Relaxed surfaces of W60Zr8Bi8Cs (P4/mmm)

Miller indices refer to the conventional cell with roughly a = 6.3 Å, c = 37.0 Å. A slab's termination, or an adsorbate's site, needn't be the most stable one. Unless it was free, the lattice is the bulk crystal's, which may come from another functional.

A (101) slab (16 Bi, 2 Cs, 120 W and 16 Zr atoms), relaxed in r2SCAN+rVV10 with the first 57 atoms held:
154
Lattice="6.3484 0 0 0 37.5797 0 0 0 28.7036" pbc="T T F"
W 1.587 37.255 12.192
W 4.761 37.255 12.192
W 0 29.21 12.423
W 3.174 29.21 12.423
Zr 0 11.058 12.533
Zr 3.174 11.063 12.534
Bi 1.591 20.164 12.488
Bi 4.757 20.164 12.488
W 1.587 2.78 12.724
W 4.761 2.78 12.724
W 0 32.323 12.957
W 3.174 32.323 12.957
W 1.587 24.347 13.2
W 4.761 24.347 13.2
W 1.587 5.868 13.254
W 4.761 5.868 13.254
W 0 35.435 13.49
W 3.174 35.435 13.49
W 1.587 27.421 13.727
W 4.761 27.421 13.727
W 1.587 8.943 13.78
W 4.761 8.943 13.78
W 0 0.967 14.024
W 3.174 0.967 14.024
W 1.587 30.509 14.256
W 4.761 30.509 14.256
Zr 0 22.232 14.448
Zr 3.174 22.227 14.447
Bi 1.591 13.126 14.493
Bi 4.757 13.126 14.493
W 0 4.08 14.557
W 3.174 4.08 14.557
W 1.587 33.615 14.789
W 4.761 33.615 14.789
W 0 25.558 15.018
W 3.174 25.557 15.018
W 0 7.196 15.091
W 3.174 7.196 15.091
W 1.587 36.719 15.321
W 4.761 36.719 15.321
Bi 1.591 19.629 15.608
Bi 4.757 19.629 15.608
W 0 28.674 15.552
W 3.174 28.673 15.552
Zr 0 10.524 15.662
Zr 3.174 10.522 15.661
W 1.587 2.244 15.853
W 4.761 2.244 15.853
W 0 31.787 16.086
W 3.174 31.787 16.086
W 1.587 23.811 16.329
W 4.761 23.811 16.329
W 1.587 5.332 16.382
W 4.761 5.332 16.382
Cs 0 16.109 16.619
W 0 34.899 16.619
W 3.174 34.899 16.619
Zr 0 24.387 7.713
Zr 3.174 24.483 7.796
Bi 1.587 13.591 7.893
Bi 4.761 13.591 7.893
W 0 5.028 8.511
W 3.174 5.024 8.509
Bi 1.597 21.993 8.712
Bi 4.751 21.993 8.712
W 1.587 34.61 8.741
W 4.762 34.61 8.741
W 3.174 26.961 8.82
W 0 26.73 8.873
W 0 8.174 9.045
W 3.174 8.194 9.046
W 1.587 0.208 9.238
W 4.761 0.208 9.238
Zr 0 11.289 9.219
Zr 3.174 11.289 9.215
W 3.174 29.541 9.386
W 0 29.966 9.466
W 1.587 3.314 9.596
W 4.762 3.314 9.596
W 0 32.889 9.822
W 3.174 32.905 9.812
Cs 0 17.192 9.963
W 1.576 24.945 10.003
W 4.773 24.945 10.003
W 1.588 6.359 10.13
W 4.76 6.359 10.13
W 0 35.982 10.338
W 3.174 35.977 10.335
W 1.587 9.416 10.638
W 4.762 9.416 10.638
W 1.556 27.985 10.629
W 4.793 27.985 10.629
W 0 1.488 10.871
W 3.174 1.486 10.873
Bi 1.589 13.534 11.087
Bi 4.76 13.534 11.087
W 1.589 31.061 11.124
W 4.759 31.061 11.124
Zr 0 22.825 11.288
Zr 3.174 22.836 11.278
W 0 4.579 11.455
W 3.174 4.577 11.456
W 1.591 34.139 11.677
W 4.758 34.139 11.677
W 0 26.094 11.916
W 3.174 26.106 11.884
W 0 7.692 12.021
W 3.174 7.691 12.016
W 1.582 26.928 16.811
W 4.766 26.928 16.811
W 1.579 8.391 16.944
W 4.769 8.391 16.944
W 0 0.437 17.117
W 3.174 0.431 17.128
W 1.597 30.001 17.368
W 4.751 30.001 17.368
W 3.174 3.49 17.635
W 0 3.516 17.713
Zr 0 21.894 17.754
Zr 3.174 21.905 17.792
W 1.592 33.079 17.944
W 4.756 33.079 17.944
W 3.174 6.581 18.146
Bi 1.586 12.235 18.056
Bi 4.763 12.235 18.056
W 0 25.117 18.06
W 3.174 25.146 18.111
W 0 6.529 18.198
W 1.559 36.186 18.47
W 4.79 36.186 18.47
W 0 28.202 18.65
W 3.174 28.158 18.683
Zr 0 9.643 18.949
Zr 3.174 9.645 18.921
Bi 1.583 19.454 18.863
Bi 4.765 19.454 18.863
W 1.565 1.701 18.981
W 4.784 1.701 18.981
W 0 31.233 19.242
W 3.174 31.219 19.205
W 1.825 4.771 19.46
W 4.524 4.771 19.46
W 1.629 23.749 19.524
W 4.719 23.749 19.524
W 0 34.186 19.596
W 3.174 34.552 19.603
W 1.376 26.346 19.905
W 4.973 26.346 19.905
W 1.549 7.381 19.992
W 4.8 7.381 19.992
W 3.174 37.52 20.049
W 0 -0.004 20.073
W 1.632 29.45 20.299
W 4.716 29.45 20.299

A (100) slab (16 Bi, 2 Cs, 120 W and 16 Zr atoms), relaxed in r2SCAN+rVV10 with the first 77 atoms held:
154
Lattice="6.3484 0 0 0 37.0396 0 0 0 27.4897" pbc="T T F"
W 0 0 11.364
W 3.174 0 11.364
W 0 3.157 11.364
W 3.174 3.157 11.364
W 0 6.316 11.364
W 3.174 6.316 11.364
W 0 9.477 11.364
W 3.174 9.477 11.364
Zr 0 12.851 11.364
Zr 3.174 12.856 11.364
Zr 0 24.188 11.364
Zr 3.174 24.183 11.364
W 0 27.563 11.364
W 3.174 27.562 11.364
W 0 30.724 11.364
W 3.174 30.724 11.364
W 0 33.883 11.364
W 3.174 33.882 11.364
Bi 1.591 15.221 12.947
Bi 4.757 15.221 12.947
Bi 1.591 21.819 12.947
Bi 4.757 21.819 12.947
W 1.587 1.575 12.951
W 4.761 1.575 12.951
W 1.587 4.725 12.951
W 4.761 4.725 12.951
W 1.587 7.858 12.951
W 4.761 7.858 12.951
W 1.587 10.977 12.951
W 4.761 10.977 12.951
W 1.587 26.062 12.951
W 4.761 26.062 12.951
W 1.587 29.181 12.951
W 4.761 29.181 12.951
W 1.587 32.314 12.951
W 4.761 32.314 12.951
W 1.587 35.465 12.951
W 4.761 35.465 12.951
W 0 0 14.538
W 3.174 0 14.538
W 0 3.157 14.538
W 3.174 3.157 14.538
W 0 6.316 14.538
W 3.174 6.316 14.538
W 0 9.477 14.538
W 3.174 9.477 14.538
Zr 0 12.854 14.538
Zr 3.174 12.851 14.538
Cs 0 18.52 14.538
Zr 0 24.186 14.538
Zr 3.174 24.188 14.538
W 0 27.562 14.538
W 3.174 27.563 14.538
W 0 30.724 14.538
W 3.174 30.724 14.538
W 0 33.882 14.538
W 3.174 33.883 14.538
W 1.587 1.575 16.126
W 4.761 1.575 16.126
W 1.587 4.725 16.125
W 4.761 4.725 16.125
W 1.587 7.858 16.125
W 4.761 7.858 16.125
W 1.587 10.977 16.126
W 4.761 10.977 16.126
Bi 1.591 15.221 16.13
Bi 4.757 15.221 16.13
Bi 1.591 21.819 16.13
Bi 4.757 21.819 16.13
W 1.587 26.062 16.126
W 4.761 26.062 16.126
W 1.587 29.181 16.125
W 4.761 29.181 16.125
W 1.587 32.314 16.125
W 4.761 32.314 16.125
W 1.587 35.465 16.126
W 4.761 35.465 16.126
Zr 3.174 11.826 7.649
Zr 0 11.935 7.597
Zr 0 25.104 7.597
Zr 3.174 25.213 7.649
W 3.174 9.16 8.207
W 3.174 27.879 8.207
W 3.174 0 8.347
W 3.174 2.964 8.322
W 0 3.373 8.295
W 0 6.041 8.297
W 3.174 6.536 8.298
W 0 9.398 8.314
W 0 27.641 8.314
W 3.174 30.503 8.298
W 0 30.999 8.297
W 0 33.667 8.295
W 3.174 34.075 8.322
W 0 0 8.357
Bi 1.599 14.131 8.958
Bi 4.749 14.131 8.958
Bi 1.599 22.909 8.958
Bi 4.749 22.909 8.958
W 1.577 10.962 9.721
W 4.771 10.962 9.721
W 1.577 26.077 9.721
W 4.771 26.077 9.721
W 1.572 1.565 9.754
W 4.776 1.565 9.754
W 1.618 4.709 9.775
W 4.73 4.709 9.775
W 1.562 7.841 9.81
W 4.786 7.841 9.81
W 1.562 29.199 9.81
W 4.786 29.199 9.81
W 1.618 32.33 9.775
W 4.73 32.33 9.775
W 1.572 35.475 9.754
W 4.776 35.475 9.754
Cs 0 18.52 10.3
W 3.174 9.365 17.611
W 3.174 27.675 17.611
W 0 0 17.709
W 3.174 3.12 17.706
W 0 3.167 17.706
W 0 6.248 17.702
W 3.174 6.31 17.706
W 0 9.455 17.673
Zr 0 12.833 17.69
Zr 0 24.207 17.69
W 0 27.585 17.673
W 3.174 30.729 17.706
W 0 30.792 17.702
W 0 33.873 17.706
W 3.174 33.919 17.706
W 3.174 0 17.79
Zr 3.174 12.781 17.789
Zr 3.174 24.258 17.789
W 1.404 1.638 19.175
W 4.945 1.638 19.175
W 1.827 4.714 19.194
W 4.521 4.714 19.194
W 1.333 7.845 19.213
W 5.016 7.845 19.213
W 1.333 29.195 19.213
W 5.016 29.195 19.213
W 1.827 32.326 19.194
W 4.521 32.326 19.194
W 1.404 35.402 19.175
W 4.945 35.402 19.175
W 1.864 10.625 19.321
W 4.484 10.625 19.321
W 1.864 26.414 19.321
W 4.484 26.414 19.321
Bi 1.517 13.211 20.462
Bi 4.831 13.211 20.462
Bi 1.517 23.829 20.462
Bi 4.831 23.829 20.462
